Relaxed structures: P-3m1 Pr2O2Se(01-11) on P-43m Cu3NbSe4(100)

4 cells of Pr2O2Se(01-11) on 4 of Cu3NbSe4(100), with [2-1-10] along [011]; the film is strained by +0.7% and −1.3% in the plane and +0.5% along its normal. The learned potential PET-MAD placed the film on the substrate, for up to three pairs of terminations. DFT then relaxed up to 6 Å on each side of the interface, with the rest of the substrate held and the rest of the film rigid, and the same atoms of each slab alone.

The interface (48 Cu, 16 Nb, 48 O, 48 Pr and 88 Se atoms), relaxed in r2SCAN+rVV10:
248
Lattice="5.6223 5.6223 0 -11.2445 11.2445 0 0 0 53.76" pbc="T T F"
Cu 2.804 2.813 6.617
Cu -2.818 8.436 6.617
Se -1.383 4.239 7.731
Se 1.382 7.003 7.728
Se -7.005 9.861 7.731
Se -4.24 12.625 7.728
Se 1.373 1.376 7.752
Se 4.245 4.243 7.751
Se -4.249 6.998 7.752
Se -1.377 9.865 7.751
Nb 2.81 8.432 9.062
Nb -2.812 14.054 9.062
Nb 2.809 2.81 9.201
Cu -0.012 2.856 9.153
Cu -2.77 5.608 9.151
Cu 2.76 5.633 9.153
Nb -2.813 8.432 9.201
Cu 0.01 8.381 9.153
Cu -5.634 8.478 9.153
Cu -8.393 11.23 9.151
Cu -2.862 11.255 9.153
Cu -5.613 14.003 9.153
Se 4.21 7.029 10.523
Se 1.406 9.831 10.523
Se -1.412 12.651 10.523
Se -4.216 15.453 10.523
Se 1.393 4.223 10.588
Se -1.401 7.014 10.586
Se -4.229 9.846 10.588
Se -7.024 12.637 10.586
Cu -2.811 2.811 11.945
Cu 2.811 2.811 11.945
Cu -8.433 8.433 11.945
Cu -2.811 8.433 11.945
Se 1.397 1.397 13.342
Se -1.397 4.226 13.342
Se 4.226 4.225 13.342
Se -4.226 7.019 13.342
Se 1.397 7.019 13.342
Se -7.019 9.848 13.342
Se -1.397 9.848 13.342
Se -4.226 12.641 13.342
Nb -2.811 2.811 14.757
Cu 0 2.811 14.757
Nb 2.811 2.811 14.757
Cu -2.811 5.622 14.757
Cu 2.811 5.622 14.757
Nb -8.433 8.433 14.757
Cu -5.622 8.433 14.757
Nb -2.811 8.433 14.757
Cu 0 8.433 14.757
Cu -8.433 11.244 14.757
Cu -2.811 11.245 14.757
Cu -5.622 14.056 14.757
Se -1.397 1.397 16.171
Se -4.226 4.226 16.171
Se 1.397 4.226 16.171
Se -7.019 7.019 16.171
Se -1.397 7.019 16.171
Se -9.848 9.848 16.171
Se -4.225 9.848 16.171
Se -7.019 12.641 16.171
Cu -2.811 2.811 17.568
Cu 2.811 2.811 17.568
Cu -8.433 8.433 17.568
Cu -2.811 8.433 17.568
Se 1.397 1.397 18.964
Se -1.397 4.226 18.964
Se 4.226 4.225 18.964
Se -4.226 7.019 18.964
Se 1.397 7.019 18.964
Se -7.019 9.848 18.964
Se -1.397 9.848 18.964
Se -4.226 12.641 18.964
Nb -2.811 2.811 20.379
Cu 0 2.811 20.379
Nb 2.811 2.811 20.379
Cu -2.811 5.622 20.379
Cu 2.811 5.622 20.379
Nb -8.433 8.433 20.379
Cu -5.622 8.433 20.379
Nb -2.811 8.433 20.379
Cu 0 8.433 20.379
Cu -8.433 11.244 20.379
Cu -2.811 11.245 20.379
Cu -5.622 14.056 20.379
Se -1.397 1.397 21.793
Se -4.226 4.226 21.793
Se 1.397 4.226 21.793
Se -7.019 7.019 21.793
Se -1.397 7.019 21.793
Se -9.848 9.848 21.793
Se -4.225 9.848 21.793
Se -7.019 12.641 21.793
Cu -2.819 14.062 23.14
Cu -2.815 2.817 23.175
Cu -2.799 8.423 23.205
Cu -8.423 14.048 23.216
Se -7.034 9.883 24.505
Se -4.263 12.655 24.506
Se -1.405 4.231 24.555
Se -4.172 6.982 24.595
Se 1.395 7.032 24.559
Se -1.361 9.797 24.597
Se -9.804 12.632 24.618
Se -7.005 15.43 24.617
Cu 0.016 2.839 25.938
Cu 2.792 5.612 25.939
Cu -5.602 8.479 25.851
Cu -2.862 11.223 25.854
Nb -2.814 14.057 25.886
Nb -2.785 2.791 25.972
Cu -2.76 5.605 26.045
Nb -2.793 8.415 26.048
Cu 0.021 8.388 26.048
Cu -8.36 11.255 26.027
Cu -5.63 13.985 26.026
Nb 2.809 2.818 26.079
Se -1.362 12.604 27.227
Se -1.339 1.349 27.31
Se 1.333 4.297 27.324
Se -4.265 9.881 27.286
Se -1.369 6.994 27.445
Se -9.822 9.825 27.405
Se -4.158 4.166 27.467
Se -7.03 12.656 27.492
Cu -8.358 8.371 28.533
Cu -2.687 2.717 28.792
O 1.315 1.531 29.936
O 4.135 4.35 29.935
O -5.758 5.808 30.013
O -2.928 8.601 30.041
Pr 1.985 3.681 30.43
Se -1.215 3.994 30.383
Se 1.669 6.876 30.392
Pr -0.795 0.838 30.532
Pr -5.051 7.937 30.552
Pr -2.265 10.724 30.555
Se -5.377 11.05 30.581
Pr -1.427 7.096 30.811
Se -8.191 8.242 30.771
Pr -8.427 11.325 30.849
Pr -4.271 4.318 30.914
Pr -5.655 14.096 30.851
O -3.53 6.414 31.68
O -0.744 9.2 31.681
O -10.543 10.589 31.673
O -7.763 13.431 31.655
O 1.575 4.092 32.799
O -1.213 1.259 32.856
O -5.435 8.285 32.883
O -2.615 11.105 32.884
Pr -0.575 3.429 33.607
Pr 2.238 6.242 33.607
Pr -4.797 10.466 33.623
Pr -7.588 7.634 33.683
Se -3.643 3.689 33.807
Se -0.823 6.491 33.767
Se -7.867 10.728 33.801
Se -5.059 13.536 33.801
Pr -8.143 13.812 33.946
Pr -3.901 6.775 33.973
Pr -1.105 9.571 33.973
Pr -10.937 10.984 33.963
O 0.937 1.932 34.714
O 3.738 4.732 34.714
O -6.076 6.125 34.741
O -3.273 8.944 34.731
O -0.912 3.769 36.011
O 1.899 6.58 36.011
O -7.94 7.986 36.011
O -5.129 10.797 36.011
Pr -3.092 3.119 36.795
Pr -0.281 5.93 36.795
Pr -7.309 10.147 36.795
Pr -4.498 12.958 36.795
Se -3.345 6.201 36.936
Se -0.534 9.012 36.936
Se -10.373 10.417 36.936
Se -7.562 13.229 36.936
Pr 0.616 2.252 37.076
Pr 3.428 5.063 37.076
Pr -6.412 6.468 37.076
Pr -3.6 9.279 37.076
O -1.565 1.603 37.863
O 1.246 4.415 37.863
O -5.782 8.631 37.863
O -2.971 11.442 37.863
O -3.415 3.462 39.155
O -0.604 6.273 39.155
O -7.632 10.49 39.155
O -4.821 13.301 39.155
Pr -2.785 5.622 39.939
Pr 0.027 8.434 39.939
Pr -9.812 9.839 39.939
Pr -7.001 12.65 39.939
Se 1.179 1.676 40.08
Se 3.99 4.487 40.08
Se -5.849 5.893 40.08
Se -3.038 8.704 40.08
Pr -1.887 1.944 40.221
Pr 0.924 4.755 40.221
Pr -6.104 8.972 40.221
Pr -3.293 11.783 40.221
O -1.258 4.107 41.007
O 1.554 6.918 41.007
O -8.285 8.324 41.007
O -5.474 11.135 41.007
O -3.108 5.965 42.299
O -0.297 8.776 42.299
O -10.136 10.182 42.299
O -7.325 12.993 42.299
Pr -5.287 5.328 43.065
Pr -2.476 8.139 43.065
Pr -9.504 12.356 43.065
Pr -6.693 15.167 43.065
Se -1.34 1.384 43.243
Se 1.471 4.195 43.243
Se -5.557 8.411 43.243
Se -2.746 11.223 43.243
Pr -1.593 4.451 43.423
Pr 1.218 7.262 43.423
Pr -8.621 8.668 43.423
Pr -5.81 11.479 43.423
O -3.773 3.818 44.202
O -0.962 6.629 44.202
O -7.99 10.845 44.202
O -5.179 13.657 44.202
O 1.378 1.477 45.377
O 4.189 4.288 45.377
O -5.649 5.694 45.377
O -2.838 8.505 45.377
Pr -0.761 0.8 46.171
Pr 2.05 3.611 46.171
Pr -4.978 7.828 46.171
Pr -2.167 10.639 46.171
Se -1.004 3.859 46.596
Pr -4.138 4.178 46.562
Se 1.807 6.67 46.596
Pr -1.327 6.99 46.562
Se -8.032 8.076 46.596
Se -5.221 10.887 46.596
Pr -8.355 11.206 46.562
Pr -5.544 14.017 46.562
O -3.498 6.35 47.132
O -0.687 9.161 47.132
O -10.525 10.567 47.132
O -7.714 13.378 47.132

The strained slab of P-3m1 Pr2O2Se(01-11) alone (48 O, 48 Pr and 24 Se atoms), relaxed in r2SCAN+rVV10:
120
Lattice="5.6223 5.6223 0 -11.2445 11.2445 0 0 0 30.72" pbc="T T F"
O 1.389 1.47 6.785
O 4.2 4.281 6.785
O -5.639 5.687 6.785
O -2.828 8.498 6.785
Se -1.108 3.967 7.333
Se 1.703 6.778 7.333
Se -8.136 8.183 7.333
Se -5.325 10.995 7.333
Pr -0.771 0.819 7.38
Pr 2.04 3.63 7.38
Pr -4.988 7.846 7.38
Pr -2.177 10.657 7.38
Pr -4.158 4.206 7.765
Pr -1.347 7.017 7.765
Pr -8.375 11.233 7.765
Pr -5.564 14.044 7.765
O -3.488 6.347 8.547
O -0.677 9.158 8.547
O -10.516 10.563 8.547
O -7.705 13.375 8.547
O -1.167 1.214 9.701
O 1.644 4.026 9.701
O -5.383 8.242 9.701
O -2.572 11.053 9.701
Pr -0.532 3.39 10.461
Pr 2.28 6.201 10.461
Pr -7.559 7.606 10.461
Pr -4.748 10.418 10.461
Se -3.601 3.648 10.669
Se -0.79 6.459 10.669
Se -7.817 10.676 10.669
Se -5.006 13.487 10.669
Pr -3.872 6.732 10.832
Pr -1.061 9.543 10.832
Pr -10.9 10.948 10.832
Pr -8.089 13.759 10.832
O 0.98 1.881 11.576
O 3.791 4.692 11.576
O -6.048 6.097 11.576
O -3.237 8.908 11.576
O -0.866 3.724 12.867
O 1.945 6.535 12.867
O -7.894 7.941 12.867
O -5.083 10.752 12.867
Pr -3.046 3.074 13.651
Pr -0.235 5.885 13.651
Pr -7.263 10.102 13.651
Pr -4.452 12.913 13.651
Se -3.3 6.156 13.792
Se -0.488 8.967 13.792
Se -10.327 10.372 13.792
Se -7.516 13.183 13.792
Pr 0.662 2.207 13.932
Pr 3.473 5.018 13.932
Pr -6.366 6.423 13.932
Pr -3.555 9.234 13.932
O -1.519 1.558 14.719
O 1.292 4.37 14.719
O -5.736 8.586 14.719
O -2.925 11.397 14.719
O -3.37 3.417 16.011
O -0.559 6.228 16.011
O -7.586 10.445 16.011
O -4.775 13.256 16.011
Pr -2.739 5.577 16.795
Pr 0.072 8.389 16.795
Pr -9.767 9.794 16.795
Pr -6.955 12.605 16.795
Se 1.225 1.631 16.936
Se 4.036 4.442 16.936
Se -5.803 5.848 16.936
Se -2.992 8.659 16.936
Pr -1.841 1.899 17.076
Pr 0.97 4.71 17.076
Pr -6.058 8.927 17.076
Pr -3.247 11.738 17.076
O -1.212 4.062 17.863
O 1.599 6.873 17.863
O -8.24 8.279 17.863
O -5.428 11.09 17.863
O -3.062 5.92 19.155
O -0.251 8.731 19.155
O -10.09 10.137 19.155
O -7.279 12.948 19.155
Pr -5.242 5.283 19.921
Pr -2.43 8.094 19.921
Pr -9.458 12.311 19.921
Pr -6.647 15.122 19.921
Se -1.294 1.339 20.099
Se 1.517 4.15 20.099
Se -5.511 8.366 20.099
Se -2.7 11.177 20.099
Pr -1.548 4.406 20.279
Pr 1.264 7.217 20.279
Pr -8.575 8.623 20.279
Pr -5.764 11.434 20.279
O -3.727 3.773 21.058
O -0.916 6.584 21.058
O -7.944 10.8 21.058
O -5.133 13.612 21.058
O 1.424 1.432 22.234
O 4.235 4.243 22.234
O -5.604 5.649 22.234
O -2.793 8.46 22.234
Pr -0.716 0.755 23.027
Pr 2.096 3.566 23.027
Pr -4.932 7.783 23.027
Pr -2.121 10.594 23.027
Pr -4.093 4.133 23.418
Pr -1.281 6.945 23.418
Pr -8.309 11.161 23.418
Pr -5.498 13.973 23.418
Se -0.958 3.814 23.452
Se 1.853 6.625 23.452
Se -7.986 8.031 23.452
Se -5.175 10.842 23.452
O -3.452 6.305 23.988
O -0.641 9.116 23.988
O -10.48 10.522 23.988
O -7.668 13.333 23.988
